Relaxed structures from a DFT study of Al at the coincidence interface of Cu(001) with TiN(001)

They can include metastable forms and reference structures, such as a clean host or a free molecule. Learned potentials proposed many of the starting structures, and made any amorphous part.

A periodic cell (AlCu107), relaxed in r2SCAN:
108
Lattice="10.727 0 0 0 10.727 0 0 0 10.727" pbc="T T T"
Cu 0.006 0.009 0.001
Cu 3.569 0.009 0.001
Al 7.151 0.009 0.001
Cu 1.787 1.799 0.002
Cu 5.353 1.809 0.002
Cu 8.951 1.808 0.002
Cu 0.004 3.589 0.001
Cu 3.571 3.589 0.001
Cu 7.152 3.591 0.002
Cu 1.788 5.372 0.001
Cu 5.361 5.372 0.002
Cu 8.941 5.372 0.001
Cu 0.004 7.156 0.001
Cu 3.571 7.156 0.001
Cu 7.15 7.153 0.001
Cu 1.788 8.946 0.001
Cu 5.352 8.936 0.001
Cu 8.95 8.936 0.001
Cu 1.788 0.009 1.792
Cu 5.353 0.009 1.801
Cu 8.951 0.008 1.801
Cu 0.004 1.8 1.793
Cu 3.571 1.8 1.793
Cu 7.152 1.808 1.801
Cu 1.788 3.587 1.791
Cu 5.36 3.589 1.793
Cu 8.943 3.59 1.793
Cu 0.002 5.372 1.79
Cu 3.574 5.372 1.79
Cu 7.151 5.373 1.791
Cu 1.788 7.158 1.79
Cu 5.36 7.156 1.793
Cu 8.942 7.156 1.792
Cu 0.004 8.944 1.792
Cu 3.572 8.944 1.793
Cu 7.151 8.936 1.8
Cu 0.005 0.009 3.581
Cu 3.571 0.009 3.582
Cu 7.151 0.008 3.583
Cu 1.788 1.798 3.579
Cu 5.359 1.8 3.581
Cu 8.943 1.8 3.581
Cu 0.002 3.587 3.579
Cu 3.573 3.587 3.579
Cu 7.151 3.589 3.581
Cu 1.788 5.373 3.578
Cu 5.362 5.373 3.579
Cu 8.941 5.373 3.579
Cu 0.003 7.158 3.579
Cu 3.573 7.157 3.579
Cu 7.151 7.156 3.581
Cu 1.788 8.946 3.579
Cu 5.359 8.944 3.581
Cu 8.942 8.944 3.581
Cu 1.788 0.009 5.365
Cu 5.361 0.009 5.365
Cu 8.941 0.008 5.365
Cu 0.002 1.798 5.365
Cu 3.573 1.799 5.365
Cu 7.152 1.798 5.364
Cu 1.788 3.586 5.365
Cu 5.361 3.587 5.365
Cu 8.941 3.587 5.365
Cu 0.001 5.373 5.365
Cu 3.574 5.372 5.365
Cu 7.151 5.372 5.365
Cu 1.788 7.158 5.365
Cu 5.361 7.158 5.365
Cu 8.941 7.158 5.365
Cu 0.002 8.945 5.365
Cu 3.573 8.946 5.364
Cu 7.151 8.946 5.365
Cu 0.004 0.009 7.147
Cu 3.571 0.009 7.148
Cu 7.151 0.009 7.146
Cu 5.36 1.8 7.148
Cu 8.943 1.8 7.148
Cu 7.151 3.589 7.148
Cu 7.151 7.156 7.148
Cu 1.788 8.946 7.15
Cu 5.359 8.944 7.148
Cu 8.943 8.944 7.148
Cu 1.787 1.799 7.15
Cu 0.002 3.587 7.15
Cu 3.573 3.587 7.15
Cu 1.788 5.372 7.152
Cu 5.362 5.372 7.15
Cu 8.941 5.372 7.151
Cu 0.003 7.157 7.15
Cu 3.573 7.157 7.15
Cu 1.787 0.009 8.938
Cu 5.352 0.009 8.929
Cu 8.95 0.009 8.928
Cu 0.003 1.8 8.936
Cu 3.571 1.801 8.937
Cu 7.151 1.808 8.929
Cu 1.787 3.586 8.939
Cu 5.36 3.589 8.937
Cu 8.943 3.588 8.937
Cu 0.002 5.372 8.939
Cu 3.573 5.372 8.939
Cu 7.151 5.372 8.938
Cu 1.788 7.158 8.938
Cu 5.359 7.155 8.937
Cu 8.943 7.156 8.937
Cu 0.004 8.944 8.936
Cu 3.571 8.944 8.936
Cu 7.151 8.936 8.928

A periodic cell (AlCu108), relaxed in r2SCAN:
109
Lattice="10.727 0 0 0 10.727 0 0 0 10.727" pbc="T T T"
Cu 8.927 1.783 0.006
Cu 8.927 5.382 0.006
Cu 0.138 8.946 1.501
Cu 6.983 8.947 1.522
Cu 5.317 0.042 1.748
Cu 7.139 1.829 1.745
Cu 10.715 1.831 1.74
Cu 7.139 5.335 1.745
Cu 10.716 5.334 1.741
Cu 5.317 7.123 1.748
Cu 1.81 0.035 1.752
Cu 3.564 1.815 1.754
Cu 1.78 3.582 1.751
Cu 5.348 3.582 1.751
Cu 8.928 3.582 1.773
Cu 3.563 5.35 1.753
Cu 1.809 7.129 1.752
Cu 3.573 8.945 1.778
Cu 8.931 7.241 1.866
Cu 8.93 10.651 1.867
Cu 3.571 0.011 3.571
Cu 0.141 0.29 3.569
Cu 6.985 0.267 3.571
Cu 8.927 1.831 3.571
Cu 1.857 1.875 3.57
Cu 5.272 1.876 3.57
Cu 0.003 3.582 3.57
Cu 3.562 3.583 3.57
Cu 7.125 3.581 3.571
Cu 1.857 5.292 3.57
Cu 5.273 5.287 3.571
Cu 8.925 5.333 3.57
Cu 0.139 6.878 3.569
Cu 6.984 6.897 3.571
Cu 3.573 7.153 3.57
Cu 1.788 8.944 3.57
Cu 5.383 8.947 3.57
Al 7.929 8.945 3.569
Cu 10.056 8.949 3.571
Cu 8.932 7.24 5.274
Cu 8.932 10.651 5.276
Cu 1.808 0.036 5.388
Cu 5.317 0.04 5.394
Cu 3.564 1.814 5.387
Cu 7.139 1.829 5.397
Cu 10.715 1.831 5.399
Cu 1.78 3.583 5.389
Cu 5.348 3.582 5.39
Cu 8.927 3.583 5.368
Cu 3.564 5.35 5.387
Cu 7.139 5.336 5.396
Cu 10.715 5.334 5.399
Cu 1.81 7.127 5.387
Cu 5.316 7.124 5.394
Cu 3.571 8.946 5.363
Cu 0.141 8.943 5.64
Cu 6.985 8.944 5.617
Cu 8.927 1.783 7.135
Cu 8.927 5.381 7.134
Cu 3.563 0.036 7.167
Cu 7.139 0.044 7.18
Cu 10.716 0.048 7.182
Cu 1.775 1.813 7.164
Cu 5.353 1.814 7.166
Cu 3.563 3.582 7.165
Cu 7.152 3.582 7.164
Cu 10.703 3.583 7.165
Cu 5.353 5.35 7.165
Cu 1.775 5.352 7.165
Cu 3.564 7.128 7.167
Cu 7.139 7.119 7.181
Cu 10.715 7.115 7.182
Cu 1.858 8.946 7.225
Cu 5.273 8.946 7.228
Cu 8.926 8.945 7.182
Cu 1.78 0.037 8.934
Cu 5.348 0.038 8.934
Cu 8.928 0.015 8.934
Cu 3.563 1.814 8.934
Cu 7.152 1.812 8.934
Cu 10.703 1.814 8.934
Cu 1.769 3.582 8.934
Cu 5.359 3.582 8.934
Cu 8.927 3.582 8.934
Cu 3.564 5.35 8.934
Cu 7.152 5.352 8.934
Cu 10.703 5.35 8.934
Cu 1.78 7.126 8.934
Cu 5.348 7.127 8.933
Cu 8.927 7.149 8.934
Cu 0.003 8.945 8.934
Cu 3.563 8.946 8.934
Cu 7.125 8.946 8.934
Cu 1.857 8.946 10.642
Cu 5.272 8.945 10.64
Cu 3.563 0.036 10.701
Cu 7.14 0.045 10.688
Cu 10.715 0.049 10.686
Cu 1.775 1.813 10.704
Cu 5.354 1.814 10.702
Cu 3.564 3.582 10.702
Cu 7.152 3.582 10.704
Cu 10.703 3.582 10.702
Cu 1.775 5.351 10.703
Cu 5.354 5.35 10.702
Cu 3.564 7.129 10.7
Cu 7.139 7.12 10.687
Cu 10.716 7.115 10.686
Cu 8.925 8.945 10.685

A periodic cell (Cu108), relaxed in r2SCAN:
108
Lattice="10.727 0 0 0 10.727 0 0 0 10.727" pbc="T T T"
Cu 1.787 0.006 1.782
Cu 5.363 0.006 1.782
Cu 8.938 0.007 1.782
Cu -0.001 1.794 1.782
Cu 3.575 1.794 1.782
Cu 7.151 1.794 1.782
Cu 1.787 3.582 1.782
Cu 5.363 3.582 1.782
Cu 8.938 3.582 1.782
Cu -0.001 5.37 1.782
Cu 3.575 5.37 1.782
Cu 7.151 5.37 1.782
Cu 1.787 7.158 1.782
Cu 5.363 7.158 1.782
Cu 8.939 7.158 1.782
Cu -0.001 8.946 1.782
Cu 3.575 8.946 1.783
Cu 7.151 8.946 1.782
Cu -0.001 0.007 3.57
Cu 3.575 0.006 3.57
Cu 7.151 0.007 3.57
Cu 1.787 1.794 3.57
Cu 5.363 1.794 3.57
Cu 8.938 1.795 3.57
Cu -0.001 3.582 3.57
Cu 3.575 3.582 3.57
Cu 7.15 3.582 3.57
Cu 1.787 5.37 3.57
Cu 5.363 5.37 3.57
Cu 8.939 5.37 3.57
Cu -0.001 7.158 3.57
Cu 3.575 7.158 3.57
Cu 7.151 7.157 3.57
Cu 1.787 8.946 3.57
Cu 5.363 8.946 3.57
Cu 8.94 8.946 3.57
Cu 1.787 0.006 5.358
Cu 5.363 0.006 5.358
Cu 8.938 0.007 5.358
Cu -0.001 1.794 5.358
Cu 3.575 1.794 5.358
Cu 7.151 1.794 5.358
Cu 1.787 3.582 5.358
Cu 5.363 3.582 5.358
Cu 8.938 3.582 5.358
Cu -0.001 5.37 5.358
Cu 3.575 5.37 5.358
Cu 7.151 5.37 5.358
Cu 1.787 7.158 5.358
Cu 5.363 7.158 5.358
Cu 8.938 7.158 5.358
Cu -0.001 8.946 5.358
Cu 3.575 8.946 5.358
Cu 7.151 8.946 5.358
Cu -0.001 0.006 7.146
Cu 3.575 0.006 7.146
Cu 7.151 0.007 7.146
Cu 1.787 1.794 7.146
Cu 5.363 1.794 7.146
Cu 8.938 1.794 7.146
Cu -0.001 3.582 7.146
Cu 3.575 3.582 7.146
Cu 7.15 3.582 7.146
Cu 1.787 5.37 7.146
Cu 5.363 5.37 7.146
Cu 8.938 5.37 7.146
Cu -0.001 7.158 7.146
Cu 3.575 7.158 7.146
Cu 7.151 7.158 7.146
Cu 1.787 8.946 7.146
Cu 5.363 8.946 7.146
Cu 8.938 8.946 7.146
Cu 1.787 0.006 8.934
Cu 5.363 0.006 8.934
Cu 8.938 0.007 8.934
Cu -0.001 1.794 8.934
Cu 3.575 1.794 8.934
Cu 7.151 1.794 8.934
Cu 1.787 3.582 8.934
Cu 5.363 3.582 8.934
Cu 8.938 3.582 8.934
Cu -0.001 5.37 8.934
Cu 3.575 5.37 8.934
Cu 7.151 5.37 8.934
Cu 1.787 7.158 8.934
Cu 5.363 7.158 8.934
Cu 8.938 7.158 8.934
Cu -0.001 8.946 8.934
Cu 3.575 8.946 8.934
Cu 7.151 8.946 8.934
Cu -0.001 0.006 10.722
Cu 3.575 0.006 10.722
Cu 7.151 0.007 10.722
Cu 1.787 1.794 10.722
Cu 5.363 1.794 10.722
Cu 8.938 1.794 10.722
Cu -0.001 3.582 10.722
Cu 3.575 3.582 10.722
Cu 7.151 3.582 10.722
Cu 1.787 5.37 10.722
Cu 5.363 5.37 10.722
Cu 8.938 5.37 10.722
Cu -0.001 7.158 10.722
Cu 3.575 7.158 10.722
Cu 7.151 7.158 10.722
Cu 1.787 8.946 10.722
Cu 5.363 8.946 10.722
Cu 8.938 8.946 10.721

A periodic cell (AlCu104N36Ti36), relaxed in r2SCAN with the first 31 atoms held:
177
Lattice="-7.5849 5.0566 0 -5.0566 -7.5849 0 3.7924 -2.5283 23.6599" pbc="T T T"
Ti -2.956 -7.203 19.231
Ti -5.434 -5.484 19.231
N -3.381 -5.057 19.236
Ti -1.305 -4.626 19.229
Ti -8.009 -3.838 19.235
Ti -3.754 -2.96 19.229
N -1.678 -2.529 19.236
Ti 0.374 -2.102 19.231
N 2.525 -1.682 19.234
Ti -2.104 -0.383 19.231
N -0.001 -0.001 19.191
Ti -4.635 1.309 19.235
N -2.529 1.681 19.234
N -0.866 -6.723 19.313
N 0.861 -4.191 19.315
N -5.921 -3.395 19.315
Ti -6.322 -1.265 19.269
N -4.193 -0.863 19.313
Cu -1.182 -6.408 21.412
Cu 1.172 -3.877 21.412
Cu -6.232 -3.709 21.412
Cu -3.877 -1.178 21.412
Cu -6.346 -6.317 21.674
Cu -3.788 -6.297 21.678
Cu -1.272 -1.289 21.678
Cu 1.286 -1.269 21.674
Cu -1.25 -8.886 21.751
Cu -3.756 -3.778 21.751
Cu -1.303 -3.808 21.751
Cu -3.809 1.3 21.751
Cu -6.322 -1.265 21.855
Cu -5.069 -6.327 1.543
Cu -10.118 -3.798 1.538
Cu -7.593 -3.788 1.535
Cu -5.053 1.26 1.536
Cu -2.528 1.267 1.537
Cu -7.578 3.796 1.543
Cu -5.051 -3.804 1.561
Cu -2.53 -3.795 1.554
Cu -10.103 -1.257 1.56
Cu -7.586 -1.277 1.551
Cu -5.06 -1.254 1.553
Cu -2.542 -1.273 1.56
Cu -7.594 1.271 1.561
Cu -6.332 -5.058 3.323
Cu -3.794 -5.066 3.345
Cu -11.374 -2.526 3.332
Cu -8.86 -2.54 3.342
Cu -6.327 -2.533 3.336
Cu -3.797 -2.529 3.345
Cu -1.265 -2.525 3.343
Cu -6.322 0.003 3.336
Cu -3.787 0.01 3.341
Cu -1.27 -0.004 3.333
Cu -6.315 2.529 3.324
Cu -3.794 2.528 3.324
Cu -8.847 -0.004 3.351
Cu -5.079 -6.319 5.104
Cu -10.115 -3.818 5.133
Cu -7.596 -3.818 5.124
Cu -5.08 -3.808 5.112
Cu -2.528 -3.793 5.118
Cu -10.127 -1.282 5.143
Cu -7.587 -1.273 5.113
Cu -5.059 -1.261 5.107
Cu -2.518 -1.253 5.131
Cu 0.017 -1.269 5.108
Cu -7.564 1.279 5.12
Cu -5.052 1.289 5.12
Cu -2.533 1.29 5.133
Cu -3.833 -7.643 6.896
Cu -3.865 -5.082 6.891
Cu -8.841 -2.577 6.88
Cu -6.32 -2.552 6.883
Cu -3.805 -2.55 6.864
Cu -1.196 -2.498 6.894
Cu -8.838 0.02 6.869
Cu -6.318 0.016 6.88
Cu -3.802 0.035 6.861
Cu -1.246 0.066 6.895
Cu -6.364 -5.052 6.991
Cu -6.277 2.525 7.012
Cu -3.793 2.52 7.036
Cu -2.556 -6.423 8.484
Cu -2.527 -3.787 8.536
Cu -2.517 -1.145 8.488
Cu -5.063 -1.382 8.62
Cu -7.57 -1.16 8.613
Cu -7.575 -3.672 8.713
Cu -5.04 1.104 8.708
Cu -5.132 -6.327 8.769
Cu -5.031 -3.855 8.823
Cu 0.03 -1.237 8.773
Cu -7.603 1.322 8.828
Cu -2.624 1.505 9.234
Al -10.022 -4.067 9.252
Cu -3.362 -5.151 10.268
Cu -1.694 -2.422 10.268
Cu -6.336 -2.488 10.439
Cu -8.894 -2 10.38
Cu -3.748 -0.529 10.391
Cu -6.306 -0.062 10.44
Cu -3.808 -7.481 10.558
Cu -1.286 -0.079 10.58
Cu -5.69 -5.239 10.964
Cu -1.079 -4.643 10.992
Cu -3.976 -2.938 10.993
Cu 0.636 -2.334 10.969
Cu -8.016 -4.148 11.07
Cu -4.629 1.61 11.07
Ti -3.366 -5.102 12.949
N -2.965 -7.171 12.975
N -5.489 -5.47 12.987
N -1.254 -4.642 12.986
Ti -10.127 -4.133 12.994
N -8.013 -3.794 13.022
Ti -5.912 -3.348 13.021
N -3.802 -2.946 12.986
Ti -1.693 -2.489 12.95
N 0.431 -2.119 12.987
Ti -8.373 -1.681 12.975
N -6.32 -1.267 13.021
Ti -4.265 -0.853 12.979
N -2.091 -0.418 12.973
Ti -0.001 -0.001 12.993
Ti -6.729 0.816 13.02
N -4.625 1.258 13.021
Ti -2.513 1.605 13.001
N -3.37 -5.059 15.016
N -1.688 -2.531 15.016
N -8.426 -1.684 15.049
N -4.217 -0.848 15.05
N -0.001 -0.003 15.027
N -2.526 1.68 15.035
N -5.06 3.372 15.035
Ti -2.94 -7.154 15.082
Ti -5.474 -5.473 15.067
Ti -1.274 -4.634 15.065
Ti -8.014 -3.801 15.072
N -5.9 -3.374 15.061
Ti -3.785 -2.956 15.067
Ti 0.419 -2.113 15.066
Ti -6.322 -1.266 15.119
Ti -2.118 -0.435 15.083
N -6.743 0.841 15.06
Ti -4.631 1.269 15.072
Ti -2.534 -9.263 17.16
N -2.948 -7.165 17.192
Ti -0.837 -6.741 17.189
N -5.475 -5.477 17.186
Ti -3.365 -5.067 17.159
N -1.264 -4.635 17.188
Ti 0.842 -4.222 17.185
N -8.004 -3.793 17.197
Ti -5.9 -3.365 17.185
N -3.794 -2.952 17.188
Ti -1.694 -2.52 17.159
N 0.416 -2.11 17.184
N -6.322 -1.265 17.237
Ti -4.221 -0.847 17.188
N -2.111 -0.422 17.193
Ti -0.001 -0.002 17.155
N -4.639 1.263 17.197
Ti -2.526 1.675 17.159
Cu -2.514 -7.561 23.393
Cu 0.001 -7.611 23.43
Cu -2.508 -5.086 23.436
Cu -0.028 -5.061 23.431
Cu -7.552 -5.035 23.432
Cu -5.082 -5.042 23.394
Cu 2.492 -2.553 23.43
Cu -5.032 -2.526 23.43
Cu -2.552 -2.5 23.436
Cu 0.021 -2.544 23.395
Cu -5.062 0.023 23.431
Cu -2.547 -0.026 23.394
Cu -0.002 0 23.418

A periodic cell (AlCu104N36Ti36), relaxed in r2SCAN with the first 31 atoms held:
177
Lattice="-7.5849 5.0566 0 -5.0566 -7.5849 0 3.7924 -2.5283 23.6599" pbc="T T T"
Ti -2.956 -7.203 19.231
Ti -5.434 -5.484 19.231
N -3.381 -5.057 19.236
Ti -1.305 -4.626 19.229
Ti -8.009 -3.838 19.235
Ti -3.754 -2.96 19.229
N -1.678 -2.529 19.236
Ti 0.374 -2.102 19.231
N 2.525 -1.682 19.234
Ti -2.104 -0.383 19.231
N -0.001 -0.001 19.191
Ti -4.635 1.309 19.235
N -2.529 1.681 19.234
N -0.866 -6.723 19.313
N 0.861 -4.191 19.315
N -5.921 -3.395 19.315
Ti -6.322 -1.265 19.269
N -4.193 -0.863 19.313
Cu -1.182 -6.408 21.412
Cu 1.172 -3.877 21.412
Cu -6.232 -3.709 21.412
Cu -3.877 -1.178 21.412
Cu -6.346 -6.317 21.674
Cu -3.788 -6.297 21.678
Cu -1.272 -1.289 21.678
Cu 1.286 -1.269 21.674
Cu -1.25 -8.886 21.751
Cu -3.756 -3.778 21.751
Cu -1.303 -3.808 21.751
Cu -3.809 1.3 21.751
Cu -6.322 -1.265 21.855
Cu -5.065 -6.328 1.544
Cu -10.113 -3.799 1.538
Cu -7.589 -3.789 1.537
Cu -5.05 1.258 1.536
Cu -2.525 1.267 1.536
Cu -7.574 3.796 1.545
Cu -5.048 -3.804 1.56
Cu -2.526 -3.794 1.555
Cu -10.099 -1.258 1.562
Cu -7.582 -1.278 1.551
Cu -5.056 -1.254 1.552
Cu -2.539 -1.272 1.562
Cu -7.59 1.271 1.56
Cu -6.325 -5.059 3.323
Cu -3.789 -5.062 3.343
Cu -11.369 -2.527 3.333
Cu -8.851 -2.541 3.343
Cu -6.317 -2.533 3.336
Cu -1.263 -2.524 3.343
Cu -8.841 -0.005 3.349
Cu -6.316 0 3.337
Cu -3.783 0.008 3.341
Cu -1.266 -0.005 3.334
Cu -6.311 2.525 3.323
Cu -3.789 2.525 3.324
Cu -3.792 -2.529 3.35
Cu -5.068 -6.317 5.102
Cu -10.107 -3.822 5.128
Cu -7.585 -3.819 5.119
Cu -5.074 -3.807 5.119
Cu -2.522 -3.795 5.123
Cu -10.118 -1.281 5.137
Cu -7.577 -1.276 5.116
Cu -5.051 -1.258 5.119
Cu -2.514 -1.253 5.141
Cu 0.023 -1.271 5.105
Cu -7.561 1.275 5.115
Cu -5.048 1.285 5.12
Cu -2.527 1.287 5.129
Cu -3.812 -7.656 6.889
Cu -3.852 -5.09 6.892
Cu -8.836 -2.583 6.869
Cu -6.32 -2.553 6.893
Cu -3.798 -2.549 6.872
Cu -1.185 -2.505 6.895
Cu -8.826 0.012 6.869
Cu -6.315 0.024 6.889
Cu -3.795 0.054 6.876
Cu -1.224 0.063 6.884
Cu -8.847 -5.056 7.02
Cu -6.367 -5.064 6.987
Cu -6.269 2.521 6.994
Cu -2.537 -6.444 8.477
Cu -2.516 -3.799 8.543
Cu -2.496 -1.141 8.471
Cu -5.058 -1.354 8.611
Cu -7.571 -1.172 8.624
Cu -7.599 -3.676 8.71
Cu -5.036 1.147 8.718
Cu -5.096 -6.346 8.758
Cu -5.047 -3.865 8.78
Cu 0.064 -1.249 8.759
Cu -7.592 1.318 8.818
Cu -10.021 -4.026 9.197
Cu -2.605 1.503 9.197
Cu -3.364 -5.192 10.261
Cu -1.651 -2.394 10.254
Cu -6.322 -2.496 10.427
Cu -8.903 -2.004 10.391
Cu -3.714 -0.517 10.387
Cu -6.295 -0.049 10.437
Cu -1.245 -0.051 10.545
Cu -3.781 -7.527 10.561
Cu 0.669 -2.372 10.948
Cu -5.69 -5.201 10.955
Cu -1.087 -4.634 10.986
Al -3.92 -2.946 10.962
Cu -8.024 -4.147 11.055
Cu -4.607 1.618 11.059
N -3.809 -2.957 12.935
N -2.962 -7.172 12.977
N -5.493 -5.471 12.981
Ti -3.359 -5.142 12.957
N -1.254 -4.643 12.985
Ti -10.128 -4.14 13.006
N -8.017 -3.794 13.018
Ti -5.958 -3.345 13.035
Ti -1.653 -2.472 12.957
N 0.431 -2.118 12.98
Ti -8.38 -1.676 12.984
N -6.326 -1.26 13.021
Ti -4.278 -0.813 12.991
N -2.092 -0.414 12.983
Ti -0.006 -0.003 12.993
Ti -6.735 0.814 13.024
N -4.627 1.264 13.019
Ti -2.509 1.606 13.003
N -3.372 -5.057 15.018
Ti -3.79 -2.954 15.029
N -1.689 -2.53 15.016
N -0.002 -0.002 15.027
N -2.528 1.681 15.037
N -5.061 3.373 15.038
Ti -2.942 -7.155 15.09
Ti -5.473 -5.473 15.068
Ti -1.279 -4.631 15.068
Ti -8.016 -3.8 15.08
N -5.903 -3.373 15.066
Ti 0.418 -2.111 15.073
N -8.429 -1.684 15.054
Ti -6.323 -1.264 15.121
N -4.219 -0.846 15.053
Ti -2.12 -0.434 15.085
N -6.745 0.843 15.064
Ti -4.633 1.271 15.077
Ti -2.535 -9.264 17.159
N -2.949 -7.164 17.195
Ti -0.838 -6.74 17.189
N -5.476 -5.476 17.186
Ti -3.368 -5.062 17.155
N -1.265 -4.634 17.189
Ti 0.84 -4.221 17.185
N -8.005 -3.793 17.2
Ti -5.899 -3.364 17.18
N -3.795 -2.952 17.184
Ti -1.696 -2.521 17.154
N 0.415 -2.11 17.187
N -6.322 -1.264 17.238
Ti -4.22 -0.85 17.184
N -2.112 -0.422 17.194
Ti -0.002 -0.001 17.156
N -4.64 1.263 17.2
Ti -2.525 1.676 17.16
Cu -2.512 -7.561 23.394
Cu 0.004 -7.612 23.431
Cu -2.506 -5.088 23.435
Cu -0.025 -5.061 23.433
Cu -7.551 -5.035 23.432
Cu -5.08 -5.043 23.395
Cu 2.494 -2.553 23.432
Cu -5.031 -2.526 23.431
Cu -2.55 -2.501 23.436
Cu 0.023 -2.544 23.394
Cu -5.059 0.024 23.431
Cu -2.545 -0.026 23.394
Cu 0 -0.001 23.418

A periodic cell (AlCu104N36Ti36), relaxed in r2SCAN with the first 31 atoms held:
177
Lattice="-7.5849 5.0566 0 -5.0566 -7.5849 0 3.7924 -2.5283 23.6599" pbc="T T T"
Ti -2.956 -7.203 19.231
Ti -5.434 -5.484 19.231
N -3.381 -5.057 19.236
Ti -1.305 -4.626 19.229
Ti -8.009 -3.838 19.235
Ti -3.754 -2.96 19.229
N -1.678 -2.529 19.236
Ti 0.374 -2.102 19.231
N 2.525 -1.682 19.234
Ti -2.104 -0.383 19.231
N -0.001 -0.001 19.191
Ti -4.635 1.309 19.235
N -2.529 1.681 19.234
N -0.866 -6.723 19.313
N 0.861 -4.191 19.315
N -5.921 -3.395 19.315
Ti -6.322 -1.265 19.269
N -4.193 -0.863 19.313
Cu -1.182 -6.408 21.412
Cu 1.172 -3.877 21.412
Cu -6.232 -3.709 21.412
Cu -3.877 -1.178 21.412
Cu -6.346 -6.317 21.674
Cu -3.788 -6.297 21.678
Cu -1.272 -1.289 21.678
Cu 1.286 -1.269 21.674
Cu -1.25 -8.886 21.751
Cu -3.756 -3.778 21.751
Cu -1.303 -3.808 21.751
Cu -3.809 1.3 21.751
Cu -6.322 -1.265 21.855
Cu -5.074 -6.323 1.543
Cu -10.123 -3.795 1.536
Cu -7.598 -3.786 1.535
Cu -5.059 1.262 1.536
Cu -2.535 1.271 1.535
Cu -7.584 3.799 1.543
Cu -5.056 -3.8 1.56
Cu -2.537 -3.791 1.555
Cu -10.109 -1.254 1.56
Cu -7.592 -1.274 1.551
Cu -2.548 -1.27 1.561
Cu -5.065 -1.25 1.552
Cu -7.6 1.274 1.561
Cu -6.34 -5.054 3.322
Cu -3.803 -5.06 3.346
Cu -11.383 -2.524 3.33
Cu -8.867 -2.536 3.341
Cu -6.333 -2.527 3.334
Cu -3.806 -2.522 3.348
Cu -1.273 -2.52 3.344
Cu -6.331 0.007 3.335
Cu -3.796 0.016 3.343
Cu -1.281 0.001 3.331
Cu -6.324 2.532 3.323
Cu -3.803 2.532 3.323
Cu -8.856 0.001 3.35
Cu -5.09 -6.316 5.104
Cu -10.124 -3.816 5.133
Cu -7.605 -3.81 5.12
Cu -5.094 -3.8 5.112
Cu -2.542 -3.788 5.12
Cu -10.14 -1.28 5.135
Cu -7.597 -1.27 5.113
Cu 0.006 -1.261 5.108
Cu -5.073 -1.25 5.11
Cu -2.529 -1.243 5.134
Cu -7.575 1.281 5.118
Cu -5.065 1.295 5.12
Cu -2.542 1.3 5.132
Cu -3.835 -7.641 6.897
Cu -3.882 -5.081 6.885
Cu -8.857 -2.577 6.879
Cu -6.34 -2.544 6.89
Cu -3.83 -2.536 6.859
Cu -1.216 -2.492 6.885
Cu -8.857 0.01 6.857
Cu -6.332 0.025 6.89
Cu -3.815 0.055 6.861
Cu -1.257 0.08 6.896
Cu -8.856 -5.051 7.029
Cu -6.377 -5.041 6.993
Cu -6.287 2.533 6.997
Cu -2.565 -6.429 8.49
Cu -2.56 -3.789 8.509
Cu -2.536 -1.143 8.475
Cu -5.079 -1.351 8.619
Cu -7.598 -1.168 8.618
Cu -7.606 -3.671 8.718
Cu 0.023 -1.234 8.742
Cu -5.04 1.157 8.701
Cu -5.123 -6.318 8.762
Cu -5.058 -3.837 8.827
Cu -7.638 1.313 8.773
Cu -10.038 -4.016 9.222
Cu -2.617 1.504 9.221
Cu -1.716 -2.434 10.242
Cu -3.361 -5.137 10.268
Cu -6.358 -2.455 10.438
Cu -8.914 -2.005 10.395
Cu -3.75 -0.507 10.385
Cu -6.312 -0.015 10.41
Cu -3.809 -7.482 10.547
Cu -1.282 -0.091 10.57
Al 0.612 -2.346 10.94
Cu -5.691 -5.245 10.961
Cu -1.073 -4.636 11.004
Cu -3.999 -2.924 10.985
Cu -8.011 -4.153 11.056
Cu -4.638 1.632 11.069
Ti -1.726 -2.486 12.943
N 0.438 -2.132 12.928
Ti -5.056 -7.555 12.99
N -2.952 -7.163 12.982
N -5.485 -5.473 12.983
Ti -3.357 -5.104 12.956
N -1.251 -4.649 12.99
Ti -10.095 -4.115 13.003
N -8.014 -3.797 13.014
Ti -5.912 -3.344 13.024
N -3.797 -2.948 12.982
Ti -8.38 -1.682 12.989
N -6.316 -1.274 13.023
Ti -4.251 -0.851 12.984
N -2.093 -0.418 12.976
Ti -6.708 0.764 13.042
N -4.615 1.254 13.023
Ti -2.515 1.601 13.003
N -3.368 -5.058 15.019
N -1.684 -2.532 15.014
Ti 0.419 -2.113 15.027
N 0.002 -0.004 15.023
N -2.523 1.68 15.037
N -5.057 3.372 15.038
Ti -2.94 -7.155 15.088
Ti -5.473 -5.475 15.07
Ti -1.27 -4.63 15.069
Ti -8.009 -3.802 15.077
N -5.897 -3.376 15.063
Ti -3.782 -2.957 15.071
N -8.423 -1.686 15.056
Ti -6.317 -1.27 15.125
N -4.213 -0.85 15.053
Ti -2.111 -0.437 15.085
N -6.739 0.838 15.069
Ti -4.628 1.27 15.075
Ti -2.535 -9.264 17.158
N -2.947 -7.166 17.194
Ti -0.836 -6.742 17.19
N -5.474 -5.478 17.187
Ti -3.365 -5.067 17.158
N -1.263 -4.635 17.189
Ti 0.843 -4.218 17.18
N -8.003 -3.794 17.199
Ti -5.898 -3.366 17.184
N -3.792 -2.953 17.19
Ti -1.689 -2.52 17.157
N 0.418 -2.111 17.177
N -6.32 -1.266 17.239
Ti -4.218 -0.848 17.19
N -2.109 -0.423 17.192
Ti 0.001 -0.006 17.152
N -4.638 1.263 17.197
Ti -2.524 1.674 17.159
Cu -2.516 -7.559 23.393
Cu -0.001 -7.609 23.431
Cu -2.511 -5.085 23.436
Cu -0.031 -5.06 23.431
Cu -7.555 -5.033 23.431
Cu -5.085 -5.041 23.393
Cu 2.489 -2.551 23.43
Cu -5.036 -2.524 23.431
Cu -2.556 -2.498 23.435
Cu 0.018 -2.542 23.394
Cu -5.065 0.025 23.432
Cu -2.55 -0.025 23.395
Cu -0.005 0.001 23.417
